Relaxed structures from a DFT study of Be on Ga's site at the perfect screw dislocation in GaP (F-43m)

They can include metastable forms and reference structures, such as a clean host or a free molecule. Learned potentials proposed many of the starting structures, and made any amorphous part.

The defect in the dipole's cell (BeGa287P288, charge -1), relaxed in r2SCAN:
576
Lattice="20.4179 -18.8984 1.9269 19.8643 18.8984 -1.9277 0 0 15.4207" pbc="T T T"
Ga 28.946 9.832 -0.939
P 13.31 8.986 -0.711
P 26.706 9.093 -0.731
Ga 13.307 6.628 -0.643
Ga 15.535 9.789 -0.569
Ga 24.452 13.031 -0.574
P 17.798 5.888 -0.48
P 24.485 5.942 -0.545
Ga 20.022 6.694 -0.467
P 20.01 9.057 -0.507
Ga 22.236 9.862 -0.547
P 15.532 12.148 -0.534
P 22.225 12.226 -0.488
Ga 17.752 12.958 -0.452
Ga 17.829 3.529 -0.34
P 17.73 15.316 -0.309
Ga 19.94 16.137 -0.283
Ga 39.147 0.386 0.026
P 19.869 18.492 -0.028
Ga 5.563 0.46 0.098
P 24.73 -3.489 0.375
Ga 13.578 -2.843 0.368
P 5.474 2.807 0.371
Ga 34.569 3.464 0.411
Ga 26.957 -2.634 0.462
P 32.353 2.632 0.568
Ga 7.699 3.558 0.609
Ga 11.35 -6.055 0.742
P 11.395 -3.735 0.662
P 7.701 5.929 0.712
P 29.222 -6.67 0.814
Ga 30.076 6.671 0.863
P 30.082 9.04 0.94
Ga 9.933 6.676 1.029
P 9.939 9.042 0.952
P 9.09 -6.703 1.071
Ga 31.438 -5.885 1.158
Ga 27.85 3.626 1.205
P 27.831 5.971 1.15
Ga 12.178 9.791 1.169
Ga 25.594 9.877 1.237
P 31.409 -3.496 1.253
P 12.239 2.68 1.296
P 14.44 5.858 1.328
P 25.592 12.247 1.308
Ga 16.667 6.657 1.425
Ga 23.37 6.723 1.391
P 16.658 9.019 1.376
P 23.361 9.087 1.365
Ga 18.883 9.824 1.422
Ga 14.402 12.938 1.378
P 4.555 -3.501 1.52
Ga 33.654 -2.8 1.528
Ga 6.767 -2.664 1.452
P 10.303 -0.552 1.503
P 25.63 2.798 1.513
Ga 14.456 3.496 1.472
P 21.145 5.918 1.469
P 18.871 12.185 1.471
Ga 21.092 12.994 1.464
P 18.952 2.741 1.623
Ga 21.17 3.555 1.605
P 21.058 15.352 1.617
P 33.504 -0.453 1.831
Ga 12.442 0.355 1.846
Ga 25.635 0.425 1.824
P 23.438 -0.374 1.904
Ga 2.195 0.421 1.927
Ga 19.035 0.387 1.9
Ga 35.749 0.356 1.93
P 16.827 -0.433 1.951
P 6.686 -0.324 2.006
P 19.221 -16.156 2.203
Ga 21.435 -15.337 2.218
P 21.343 -3.543 2.2
Ga 16.889 -2.791 2.19
Ga 23.56 -2.719 2.236
P 19.149 -6.715 2.349
P 14.675 -3.605 2.315
P 35.72 2.705 2.291
Ga 4.359 3.588 2.31
P 21.414 -12.976 2.351
Ga 16.93 -12.253 2.394
Ga 23.637 -12.169 2.424
P 16.93 -9.887 2.445
Ga 19.155 -9.077 2.397
Ga 14.683 -5.966 2.443
Ga 21.372 -5.901 2.353
P 14.704 -13.062 2.489
P 23.637 -9.806 2.452
P 25.869 -6.633 2.509
P 28.135 -3.474 2.52
Ga 10.198 -2.802 2.499
Ga 25.862 -8.993 2.581
Ga 28.947 0.467 2.602
P 8.825 2.887 2.623
Ga 31.192 3.474 2.622
Ga 12.455 -9.115 2.652
P 12.461 -6.756 2.667
Ga 28.108 -5.842 2.686
P 31.217 5.853 2.722
Ga 8.744 0.565 2.896
Ga 28.951 9.846 2.916
P 11.079 5.873 3.024
P 32.598 -6.751 3.081
Ga 7.965 -5.865 3.059
P 28.958 2.809 3.079
Ga 11.078 3.501 3.121
Ga 26.722 6.716 3.129
P 13.299 9.02 3.147
P 26.716 9.085 3.133
P 7.988 -3.487 3.219
Ga 13.308 6.654 3.215
Ga 30.335 -2.755 3.253
P 24.489 5.946 3.312
P 20.007 9.05 3.347
Ga 15.53 9.801 3.286
Ga 22.233 9.856 3.308
P 15.521 12.162 3.32
Ga 24.45 13.023 3.275
P 34.808 -3.602 3.433
Ga 24.513 3.584 3.429
P 17.792 5.877 3.374
Ga 20.017 6.687 3.387
P 22.224 12.218 3.365
Ga 17.744 12.966 3.405
Ga 3.407 -2.725 3.505
P 15.591 2.703 3.457
P 22.294 2.776 3.549
Ga 17.816 3.515 3.516
P 17.714 15.327 3.549
Ga 37.02 -2.79 3.557
Ga 19.928 16.143 3.577
P 26.873 -0.315 3.738
P 3.265 -0.378 3.836
P 20.162 -0.404 3.845
P 36.956 -0.433 3.796
Ga 15.634 0.356 3.819
Ga 22.361 0.419 3.812
Ga 39.16 0.386 3.847
P 19.842 18.498 3.84
P 13.386 -0.459 3.919
Ga 32.545 0.332 3.911
Ga 5.445 0.428 3.919
P 22.563 -16.122 4.122
P 18.013 -3.58 4.129
Ga 20.227 -2.759 4.101
Ga 18.078 -15.384 4.159
P 24.699 -3.498 4.225
Ga 13.526 -2.81 4.222
P 30.396 -0.527 4.248
P 5.486 2.799 4.228
P 18.062 -13.02 4.301
Ga 20.285 -12.207 4.286
P 20.281 -9.845 4.326
P 22.502 -6.672 4.305
Ga 18.032 -5.94 4.271
Ga 26.909 -2.639 4.279
Ga 34.579 3.487 4.282
P 24.759 -12.952 4.357
Ga 15.811 -9.112 4.389
Ga 22.507 -9.034 4.363
P 15.812 -6.75 4.356
Ga 24.729 -5.857 4.392
P 32.368 2.671 4.45
Ga 13.581 -12.277 4.461
Ga 26.983 -12.162 4.528
P 13.589 -9.916 4.53
P 26.985 -9.805 4.532
P 11.28 -3.511 4.497
Ga 7.689 3.675 4.505
Ga 11.3 -5.908 4.59
P 7.684 6.005 4.581
P 29.231 -6.694 4.672
Ga 30.073 6.658 4.709
Ga 29.221 -9.052 4.754
P 30.08 9.03 4.788
P 9.941 9.051 4.81
P 9.082 -6.68 4.932
Ga 9.937 6.689 4.884
Ga 31.491 -6.041 5.007
P 27.847 5.899 5.018
P 31.532 -3.726 5.085
Ga 27.861 3.513 5.092
Ga 12.179 9.796 5.058
Ga 25.585 9.879 5.086
P 12.226 2.632 5.181
P 14.433 5.842 5.18
Ga 23.366 6.719 5.246
P 16.656 9.015 5.225
P 23.357 9.082 5.22
P 25.577 12.241 5.164
Ga 14.403 12.932 5.25
Ga 6.786 -2.7 5.28
Ga 14.448 3.471 5.335
P 21.141 5.917 5.322
Ga 16.662 6.65 5.279
Ga 18.882 9.823 5.274
P 18.873 12.186 5.32
Ga 21.097 12.997 5.316
P 4.562 -3.515 5.367
Ga 33.71 -2.839 5.384
P 25.623 2.797 5.367
Ga 8.716 0.523 5.515
P 18.951 2.741 5.473
Ga 21.169 3.556 5.455
P 21.068 15.359 5.465
Ga 25.728 0.445 5.629
P 33.773 -0.486 5.708
P 16.825 -0.441 5.745
Ga 19.024 0.384 5.721
P 6.578 -0.373 5.793
P 23.498 -0.365 5.762
Ga 2.187 0.421 5.813
Ga 35.921 0.36 5.789
Ga 12.355 0.319 5.915
Ga 16.881 -2.795 6.029
P 19.221 -16.158 6.051
Ga 21.435 -15.343 6.067
P 14.668 -3.613 6.138
P 21.35 -3.538 6.064
Ga 23.568 -2.712 6.099
P 35.752 2.703 6.14
P 21.415 -12.982 6.204
P 19.152 -6.71 6.209
Ga 21.376 -5.898 6.212
Ga 4.356 3.587 6.15
Ga 16.935 -12.244 6.253
Ga 23.638 -12.173 6.279
P 16.934 -9.88 6.305
P 23.632 -9.813 6.306
Ga 19.158 -9.072 6.255
Ga 14.681 -5.973 6.283
P 28.092 -3.508 6.345
P 14.712 -13.046 6.355
Ga 25.861 -9.018 6.431
P 25.856 -6.657 6.358
P 8.82 2.763 6.413
Ga 12.451 -9.12 6.473
P 12.453 -6.757 6.462
Ga 28.088 -5.866 6.528
Ga 31.178 3.488 6.501
Ga 10.197 -2.895 6.567
P 30.443 -0.572 6.577
P 31.205 5.862 6.582
Ga 28.946 9.83 6.768
Ga 7.945 -5.879 6.926
Ga 30.341 -2.891 6.899
P 10.291 -0.57 6.909
P 11.066 5.867 6.874
P 32.594 -6.746 6.998
P 28.961 2.748 7.03
Ga 11.04 3.501 6.951
Ga 26.711 6.729 6.955
P 13.31 8.987 7.001
P 26.708 9.087 6.975
P 7.948 -3.514 7.106
Ga 13.307 6.628 7.068
Ga 15.535 9.788 7.142
Ga 24.452 13.03 7.134
P 17.799 5.888 7.23
P 24.487 5.937 7.163
Ga 20.022 6.694 7.243
P 20.01 9.056 7.203
Ga 22.236 9.862 7.162
P 15.532 12.148 7.177
P 22.225 12.226 7.222
P 34.807 -3.61 7.323
P 15.617 2.709 7.318
Ga 24.51 3.574 7.298
Ga 17.752 12.958 7.259
Ga 37.015 -2.793 7.43
Ga 3.42 -2.717 7.354
P 22.287 2.775 7.401
Ga 17.83 3.529 7.37
P 17.73 15.317 7.402
Ga 19.94 16.137 7.428
Ga 32.487 0.306 7.561
Ga 22.34 0.417 7.643
P 3.345 -0.366 7.695
P 20.128 -0.402 7.691
P 26.725 -0.372 7.665
P 36.957 -0.44 7.715
Ga 15.796 0.366 7.67
Ga 39.151 0.386 7.736
P 19.867 18.492 7.685
P 13.643 -0.485 7.756
Ga 5.562 0.46 7.809
P 22.556 -16.12 7.981
Ga 18.095 -15.373 8.015
P 17.995 -3.574 7.982
Ga 20.211 -2.757 7.952
Ga 28.869 0.511 7.96
Ga 20.292 -12.205 8.14
Ga 18.022 -5.936 8.126
P 24.707 -3.512 8.085
Ga 13.578 -2.843 8.078
P 5.474 2.807 8.081
Ga 34.581 3.465 8.121
P 18.072 -13.014 8.155
P 24.76 -12.95 8.215
P 20.285 -9.845 8.181
Ga 15.802 -9.105 8.246
Ga 22.509 -9.036 8.219
P 15.798 -6.741 8.212
P 22.502 -6.677 8.162
Ga 24.729 -5.869 8.248
Ga 26.935 -2.694 8.173
Ga 13.573 -12.259 8.319
P 32.364 2.628 8.278
Ga 7.699 3.558 8.32
Ga 26.98 -12.143 8.413
P 13.571 -9.888 8.386
P 26.986 -9.788 8.401
P 11.395 -3.735 8.372
P 7.7 5.929 8.423
P 29.223 -6.672 8.526
Ga 11.35 -6.055 8.452
Ga 29.228 -9.04 8.613
Ga 30.08 6.677 8.573
Ga 9.933 6.675 8.741
P 9.939 9.041 8.663
P 30.083 9.044 8.65
P 9.09 -6.705 8.78
Ga 31.442 -5.9 8.874
Ga 27.838 3.663 8.938
P 27.827 5.996 8.868
Ga 12.179 9.789 8.883
Ga 25.594 9.876 8.943
P 31.419 -3.51 8.971
P 12.239 2.68 9.007
P 14.44 5.858 9.039
P 25.592 12.246 9.016
Ga 16.667 6.657 9.135
Ga 23.372 6.721 9.1
P 16.658 9.018 9.086
P 23.362 9.085 9.073
Ga 18.883 9.824 9.132
Ga 14.404 12.935 9.091
P 4.555 -3.502 9.229
Ga 33.664 -2.809 9.241
Ga 6.767 -2.664 9.161
P 10.304 -0.552 9.213
P 25.632 2.795 9.226
Ga 14.456 3.495 9.182
P 21.145 5.916 9.178
P 18.871 12.185 9.181
Ga 21.092 12.994 9.174
P 18.953 2.741 9.333
Ga 21.171 3.554 9.315
P 21.059 15.352 9.328
Ga 25.597 0.423 9.543
P 33.527 -0.46 9.553
P 23.412 -0.379 9.623
Ga 2.194 0.421 9.639
Ga 12.443 0.354 9.556
Ga 19.037 0.387 9.611
Ga 35.767 0.356 9.645
P 16.828 -0.433 9.661
P 6.686 -0.324 9.716
P 19.222 -16.156 9.912
Ga 21.436 -15.337 9.928
P 21.338 -3.546 9.912
Ga 16.89 -2.791 9.901
P 14.675 -3.605 10.025
Ga 23.555 -2.725 9.951
P 35.726 2.705 10.003
Ga 4.359 3.588 10.021
P 21.414 -12.977 10.061
Ga 16.932 -12.252 10.105
Ga 23.637 -12.17 10.134
Ga 19.155 -9.078 10.107
P 19.147 -6.716 10.06
Ga 21.37 -5.904 10.064
P 14.707 -13.061 10.199
P 16.93 -9.887 10.155
P 23.636 -9.807 10.163
P 25.867 -6.636 10.221
Ga 14.684 -5.965 10.154
P 28.13 -3.478 10.237
Ga 10.198 -2.802 10.209
Ga 25.862 -8.996 10.292
P 8.825 2.887 10.333
Ga 31.216 3.487 10.336
Ga 12.457 -9.112 10.362
P 12.461 -6.754 10.377
Ga 28.108 -5.851 10.398
P 31.22 5.862 10.433
Ga 8.744 0.565 10.606
Ga 28.888 0.561 10.564
Ga 28.951 9.849 10.627
P 11.079 5.873 10.735
P 32.599 -6.753 10.799
Ga 7.965 -5.866 10.768
P 28.963 2.886 10.827
Ga 11.079 3.501 10.832
Ga 26.714 6.731 10.848
P 26.713 9.095 10.846
P 7.988 -3.487 10.929
Ga 13.309 6.652 10.926
P 13.299 9.019 10.859
Ga 30.339 -2.784 10.969
P 24.487 5.945 11.023
Ga 15.531 9.8 10.997
Ga 22.234 9.855 11.017
P 15.522 12.16 11.032
Ga 24.451 13.023 10.984
P 34.811 -3.606 11.149
Ga 24.514 3.581 11.148
P 17.792 5.877 11.084
Ga 20.017 6.687 11.097
P 20.008 9.049 11.057
P 22.225 12.218 11.075
Ga 17.745 12.965 11.116
Ga 3.407 -2.725 11.215
P 15.591 2.702 11.167
Ga 17.816 3.515 11.226
Ga 37.022 -2.791 11.27
P 22.294 2.776 11.261
P 17.715 15.326 11.261
Ga 19.928 16.143 11.288
P 3.265 -0.378 11.546
P 36.956 -0.435 11.517
P 26.827 -0.316 11.465
Ga 15.634 0.356 11.53
Ga 22.357 0.421 11.538
P 13.386 -0.458 11.63
P 20.16 -0.404 11.561
Ga 32.572 0.348 11.625
Ga 5.445 0.428 11.63
Ga 39.16 0.386 11.562
P 19.843 18.498 11.553
P 22.563 -16.122 11.833
P 18.013 -3.58 11.841
Ga 20.227 -2.759 11.815
Ga 18.083 -15.382 11.87
P 24.698 -3.495 11.939
Ga 13.526 -2.809 11.933
P 5.486 2.799 11.938
P 18.064 -13.019 12.012
Ga 20.287 -12.206 11.997
P 20.282 -9.844 12.037
P 22.502 -6.671 12.016
Ga 18.032 -5.939 11.982
Ga 26.913 -2.654 12.009
P 30.435 -0.545 11.973
Ga 34.586 3.489 11.993
P 24.759 -12.951 12.068
Ga 15.813 -9.11 12.1
Ga 22.508 -9.033 12.074
P 15.812 -6.749 12.066
Ga 24.729 -5.856 12.104
Ga 13.587 -12.273 12.171
Ga 26.983 -12.162 12.239
P 13.591 -9.913 12.241
P 26.985 -9.805 12.244
P 11.28 -3.51 12.208
P 32.374 2.675 12.166
Ga 7.689 3.675 12.215
Ga 11.3 -5.906 12.301
P 7.684 6.005 12.291
P 29.229 -6.694 12.386
Ga 30.073 6.664 12.426
Ga 29.221 -9.052 12.465
P 30.08 9.034 12.5
P 9.941 9.052 12.521
P 9.082 -6.678 12.642
Ga 9.938 6.689 12.595
Ga 31.487 -6.037 12.722
P 27.842 5.922 12.737
P 31.527 -3.72 12.811
Ga 12.178 9.797 12.769
Ga 25.583 9.883 12.8
P 12.226 2.632 12.891
Ga 27.855 3.549 12.857
P 14.434 5.841 12.891
P 16.657 9.014 12.936
P 23.357 9.083 12.93
P 25.577 12.244 12.876
Ga 6.786 -2.7 12.99
Ga 14.449 3.471 13.045
P 21.14 5.918 13.033
Ga 16.662 6.65 12.989
Ga 23.365 6.72 12.958
Ga 18.883 9.822 12.984
P 18.875 12.185 13.031
Ga 14.403 12.933 12.96
Ga 21.098 12.997 13.026
P 4.562 -3.515 13.077
Ga 33.71 -2.838 13.096
P 25.623 2.801 13.085
Ga 8.716 0.523 13.225
P 18.951 2.741 13.184
Ga 21.168 3.557 13.167
P 21.07 15.358 13.175
P 33.757 -0.488 13.435
Ga 19.022 0.385 13.435
Ga 25.742 0.452 13.411
P 6.578 -0.373 13.504
P 16.823 -0.441 13.457
P 23.508 -0.36 13.481
Ga 2.187 0.421 13.524
Ga 35.909 0.359 13.508
Ga 12.354 0.319 13.626
Ga 16.881 -2.795 13.74
P 19.222 -16.158 13.763
Ga 21.435 -15.342 13.779
P 14.668 -3.613 13.849
P 21.354 -3.535 13.776
Ga 23.573 -2.707 13.819
P 21.416 -12.981 13.915
P 19.154 -6.709 13.92
Ga 21.378 -5.895 13.924
P 35.75 2.703 13.854
Ga 4.356 3.587 13.861
Ga 16.937 -12.243 13.964
Ga 23.638 -12.172 13.99
P 16.935 -9.879 14.016
P 23.632 -9.812 14.017
Ga 19.159 -9.071 13.966
Ga 14.681 -5.973 13.994
P 14.713 -13.045 14.066
Ga 25.861 -9.016 14.143
P 25.855 -6.655 14.069
P 28.087 -3.505 14.06
P 8.821 2.763 14.123
Ga 12.452 -9.118 14.184
P 12.453 -6.755 14.173
Ga 28.085 -5.862 14.241
Ga 31.143 3.476 14.22
Ga 10.197 -2.895 14.278
P 30.339 -0.517 14.286
P 31.199 5.854 14.293
Ga 7.945 -5.877 14.637
Ga 30.326 -2.844 14.607
P 10.291 -0.57 14.619
P 11.066 5.867 14.585
P 32.593 -6.745 14.71
P 28.951 2.669 14.725
Ga 11.04 3.501 14.661
Ga 26.708 6.737 14.677
P 7.948 -3.513 14.816
P 34.804 -3.61 15.035
P 15.617 2.709 15.028
Ga 24.506 3.579 15.013
Ga 37.013 -2.794 15.141
Ga 3.421 -2.717 15.064
P 22.284 2.776 15.113
Ga 32.423 0.312 15.265
Be 28.802 0.565 15.333
P 3.346 -0.367 15.405
P 20.13 -0.401 15.402
P 36.953 -0.441 15.428
P 26.86 -0.3 15.397
Ga 15.794 0.366 15.38
Ga 22.344 0.418 15.359
P 13.642 -0.485 15.467
P 22.557 -16.12 15.692
Ga 18.094 -15.373 15.726
P 17.996 -3.574 15.693
Ga 20.212 -2.756 15.664
Ga 18.022 -5.936 15.836
P 18.072 -13.013 15.866
P 24.761 -12.95 15.926
Ga 20.292 -12.203 15.851
P 20.288 -9.842 15.892
Ga 22.513 -9.03 15.93
P 15.798 -6.742 15.923
P 22.511 -6.668 15.873
Ga 13.567 -12.264 16.03
Ga 15.801 -9.107 15.957
Ga 24.739 -5.85 15.959
Ga 26.981 -12.142 16.123
P 13.569 -9.891 16.096
P 26.986 -9.787 16.111
Ga 29.228 -9.037 16.323
